Relaxed structures: C2/c Ba2ZnO3(001) on Pnma SnSe(100)

3 cells of Ba2ZnO3(001) on 5 of SnSe(100), with [1-10] along [011]; the film is strained by −0.8% and −3.1% in the plane and +1.8% along its normal. The learned potential PET-MAD placed the film on the substrate, for up to three pairs of terminations. DFT then relaxed up to 6 Å on each side of the interface, with the rest of the substrate held and the rest of the film rigid, and the same atoms of each slab alone.

The interface (36 Ba, 54 O, 40 Se, 40 Sn and 18 Zn atoms), relaxed in r2SCAN+rVV10:
188
Lattice="4.1122 4.6081 0 -12.3366 9.2161 0 0 0 53.76" pbc="T T F"
Sn -5.156 4.126 6.507
Sn -1.044 4.126 6.507
Sn 3.068 4.126 6.507
Sn -9.268 8.734 6.507
Sn -5.156 8.734 6.507
Se 1.012 2.27 6.812
Se -7.212 6.878 6.812
Se -3.1 6.878 6.812
Se 1.012 6.878 6.812
Se -7.212 11.486 6.812
Se -5.158 4.575 9.209
Se -1.045 4.575 9.209
Se 3.067 4.575 9.209
Se -9.27 9.184 9.209
Se -5.158 9.184 9.209
Sn 1.01 1.81 9.511
Sn -7.215 6.418 9.511
Sn -3.103 6.418 9.511
Sn 1.01 6.418 9.511
Sn -7.215 11.026 9.511
Sn -1.028 2.869 12.271
Sn -9.252 7.477 12.271
Sn -5.14 7.477 12.271
Sn -1.028 7.477 12.271
Sn -9.252 12.085 12.271
Se -3.084 4.697 12.606
Se 1.028 4.697 12.606
Se -11.309 9.305 12.606
Se -7.196 9.305 12.606
Se -3.084 9.305 12.606
Se -1.028 2.393 14.996
Se -9.252 7.001 14.996
Se -5.14 7.001 14.996
Se -1.028 7.001 14.996
Se -9.252 11.609 14.996
Sn -3.084 5.173 15.331
Sn 1.028 5.173 15.331
Sn -11.309 9.781 15.331
Sn -7.196 9.781 15.331
Sn -3.084 9.781 15.331
Sn -5.14 4.043 18.014
Sn -1.028 4.043 18.014
Sn 3.084 4.043 18.014
Sn -9.252 8.651 18.014
Sn -5.14 8.651 18.014
Se 1.028 2.216 18.349
Se -7.196 6.824 18.349
Se -3.084 6.824 18.349
Se 1.028 6.824 18.349
Se -7.196 11.432 18.349
Se -5.14 4.519 20.739
Se -1.028 4.519 20.739
Se 3.084 4.519 20.739
Se -9.252 9.128 20.739
Se -5.14 9.128 20.739
Sn 1.028 1.739 21.074
Sn -7.196 6.347 21.074
Sn -3.084 6.347 21.074
Sn 1.028 6.347 21.074
Sn -7.196 10.956 21.074
Sn -9.271 12.32 23.61
Sn -9.3 7.383 23.737
Sn -5.08 7.394 23.748
Sn -0.993 3.037 23.959
Se 1.063 4.844 24.03
Se -3.079 4.765 24.053
Se -7.247 9.208 24.088
Se -3.002 9.219 24.128
Se -11.207 9.421 24.088
Sn -0.794 7.399 24.418
Se -5.21 11.507 26.378
Se -9.159 11.82 26.435
Se -5.22 7.164 26.57
Sn -3.372 9.299 26.745
Sn -7.192 9.718 26.703
Sn -11.078 9.91 26.718
Se -0.812 2.411 26.848
Sn 1.514 4.879 27.223
Sn -3.296 5.31 27.204
Se -0.854 7.604 27.243
O 1.933 4.269 29.192
O -3.612 5.648 29.266
O -9.112 7.079 29.472
Ba -6.609 6.443 29.63
Ba -7.73 12.392 29.594
Ba -1.005 4.794 29.694
O -1.947 2.737 30.65
O -3.221 8.837 30.601
O -8.793 10.355 30.606
Ba 1.239 2.164 30.732
Ba -4.361 3.691 30.736
Zn -3.446 6.931 30.742
Zn 2.077 5.433 30.753
Zn -8.948 8.432 30.798
Ba -5.624 9.758 30.818
O 3.659 4.827 31.719
O -1.892 6.287 31.792
O 0.603 4.616 31.889
O -4.928 6.187 31.874
O -7.406 7.921 31.921
O -6.326 12.261 31.962
Zn -0.361 5.986 32.978
Zn -5.851 7.525 33.011
Zn -11.341 9.066 32.978
Ba -1.204 2.837 33.18
Ba -2.558 8.983 33.193
Ba -8.057 10.499 33.171
O -3.833 3.179 33.407
O -5.136 9.308 33.429
O -10.684 10.877 33.383
Ba 2.08 4.125 34.141
Ba -3.415 5.668 34.125
Ba -8.914 7.202 34.146
O -0.78 4.97 34.644
O -6.263 6.506 34.644
O -7.634 12.65 34.644
O -1.374 1.677 35.547
O -2.744 7.821 35.547
O -8.227 9.357 35.547
Ba -0.078 7.121 36.043
Ba -5.561 8.657 36.043
Ba -11.044 10.193 36.043
O 1.641 3.45 36.788
O -3.842 4.986 36.788
O -5.213 11.13 36.788
Ba -0.94 3.807 37.049
Ba -6.423 5.343 37.049
Ba -7.794 11.487 37.049
Zn 2.349 5.229 37.183
Zn -3.134 6.765 37.183
Zn -8.617 8.301 37.183
O -0.212 0.211 38.292
O -2.68 2.004 38.279
O -1.583 6.355 38.292
O -7.066 7.891 38.292
O -4.051 8.148 38.279
O -9.534 9.684 38.279
Zn -0.047 5.899 39.397
Zn -5.53 7.435 39.397
Zn -11.012 8.971 39.397
Ba 2.146 2.937 39.518
Ba -3.337 4.473 39.518
Ba -4.708 10.617 39.518
O -0.256 3.996 39.785
O -5.739 5.532 39.785
O -7.109 11.676 39.785
Ba -1.143 1.653 40.526
Ba -2.513 7.798 40.526
Ba -7.996 9.334 40.526
O 0.129 7.015 41.027
O -5.354 8.551 41.027
O -10.837 10.087 41.027
O 2.546 4.037 41.923
O -2.937 5.573 41.923
O -8.42 7.109 41.923
Ba -0.288 4.778 42.442
Ba -5.771 6.314 42.442
Ba -7.142 12.459 42.442
O -1.153 2.416 43.174
O -2.524 8.56 43.174
O -8.007 10.096 43.174
Ba -3.585 3.486 43.402
Ba -4.955 9.63 43.402
Ba -10.438 11.166 43.402
Zn 2.714 5.115 43.579
Zn -2.769 6.652 43.579
Zn -8.252 8.188 43.579
O 1.244 4.424 44.692
O -4.239 5.96 44.692
O -1.267 6.157 44.702
O -9.722 7.496 44.692
O -6.75 7.693 44.702
O -12.233 9.229 44.702
Ba -0.476 2.643 45.805
Zn 0.322 5.83 45.848
Zn -5.161 7.367 45.848
Ba -1.847 8.787 45.805
Zn -10.644 8.902 45.848
Ba -7.33 10.323 45.805
O -3.044 3.009 46.029
O -4.414 9.153 46.029
O -9.897 10.689 46.029
Ba 2.779 3.736 46.927
Ba -2.704 5.272 46.927
Ba -8.187 6.808 46.927
O -0.288 4.659 47.236
O -5.771 6.195 47.236
O -7.141 12.339 47.236

The strained slab of C2/c Ba2ZnO3(001) alone (36 Ba, 54 O and 18 Zn atoms), relaxed in r2SCAN+rVV10:
108
Lattice="4.1122 4.6081 0 -12.3366 9.2161 0 0 0 32" pbc="T T F"
O 1.991 4.026 7.052
O -3.491 5.562 7.052
O -8.976 7.098 7.052
Ba -1.061 4.836 7.374
Ba -6.545 6.372 7.375
Ba -7.915 12.516 7.375
O -1.892 2.692 8.27
O -3.264 8.836 8.27
O -8.746 10.372 8.271
Zn 2.045 5.365 8.42
Zn -3.438 6.901 8.42
Zn -8.921 8.437 8.42
Ba 1.195 2.19 8.522
Ba -4.288 3.726 8.521
Ba -5.659 9.87 8.522
O 0.539 4.635 9.615
O 3.575 4.811 9.566
O -4.944 6.17 9.615
O -1.908 6.348 9.567
O -7.39 7.882 9.566
O -6.315 12.315 9.616
Zn -0.374 6.002 10.71
Zn -5.857 7.537 10.71
Zn -11.339 9.074 10.71
Ba -1.213 2.835 10.889
Ba -2.584 8.979 10.888
Ba -8.067 10.515 10.889
O -3.798 3.193 11.13
O -5.17 9.337 11.129
O -10.652 10.873 11.13
Ba 2.06 4.147 11.854
Ba -3.422 5.683 11.854
Ba -8.905 7.219 11.854
O -0.776 4.98 12.364
O -6.259 6.516 12.364
O -7.63 12.66 12.364
O -1.37 1.687 13.268
O -2.741 7.831 13.268
O -8.224 9.367 13.268
Ba -0.075 7.131 13.764
Ba -5.558 8.667 13.764
Ba -11.041 10.203 13.764
O 1.644 3.46 14.508
O -3.839 4.996 14.508
O -5.21 11.14 14.508
Ba -0.937 3.817 14.769
Ba -6.42 5.354 14.769
Ba -7.791 11.498 14.769
Zn 2.352 5.239 14.904
Zn -3.131 6.775 14.904
Zn -8.614 8.311 14.904
O -0.208 0.222 16.013
O -2.676 2.015 16
O -1.579 6.366 16.013
O -7.062 7.902 16.013
O -4.047 8.159 16
O -9.53 9.695 16
Zn -0.043 5.909 17.118
Zn -5.526 7.445 17.118
Zn -11.009 8.981 17.118
Ba 2.149 2.948 17.239
Ba -3.334 4.484 17.239
Ba -4.705 10.628 17.239
O -0.252 4.006 17.506
O -5.735 5.542 17.506
O -7.106 11.686 17.506
Ba -1.139 1.664 18.246
Ba -2.51 7.808 18.246
Ba -7.993 9.344 18.246
O 0.133 7.025 18.747
O -5.35 8.561 18.747
O -10.833 10.097 18.747
O 2.55 4.047 19.644
O -2.933 5.583 19.644
O -8.416 7.119 19.644
Ba -0.285 4.789 20.163
Ba -5.768 6.325 20.163
Ba -7.138 12.469 20.163
O -1.149 2.426 20.895
O -2.52 8.571 20.895
O -8.003 10.107 20.895
Ba -3.581 3.496 21.122
Ba -4.952 9.64 21.122
Ba -10.435 11.176 21.122
Zn 2.717 5.126 21.3
Zn -2.766 6.662 21.3
Zn -8.248 8.198 21.3
O 1.248 4.435 22.413
O -4.235 5.971 22.413
O -1.263 6.168 22.422
O -9.718 7.507 22.413
O -6.746 7.704 22.422
O -12.229 9.24 22.422
Ba -0.473 2.653 23.526
Ba -1.844 8.797 23.526
Ba -7.327 10.333 23.526
Zn 0.325 5.841 23.569
Zn -5.158 7.377 23.569
Zn -10.641 8.913 23.569
O -3.04 3.019 23.75
O -4.411 9.163 23.75
O -9.894 10.699 23.75
Ba 2.783 3.746 24.648
Ba -2.7 5.282 24.648
Ba -8.183 6.818 24.648
O -0.284 4.67 24.957
O -5.767 6.206 24.957
O -7.138 12.35 24.957
